Relaxed structures from a DFT study of Nb4C3 (Pm-3m)

They can include metastable forms and reference structures, such as a clean host or a free molecule. Learned potentials proposed many of the starting structures, and made any amorphous part.

A crystal (Nb4C3), relaxed in rev-vdW-DF2:
{"group": "Pm-3m", "cell": {"a": 4.44}, "sites": [["C", "3c", 0, 0.5, 0.5], ["Nb", "1b", 0.5, 0.5, 0.5], ["Nb", "3d", 0, 0, 0.5]]}
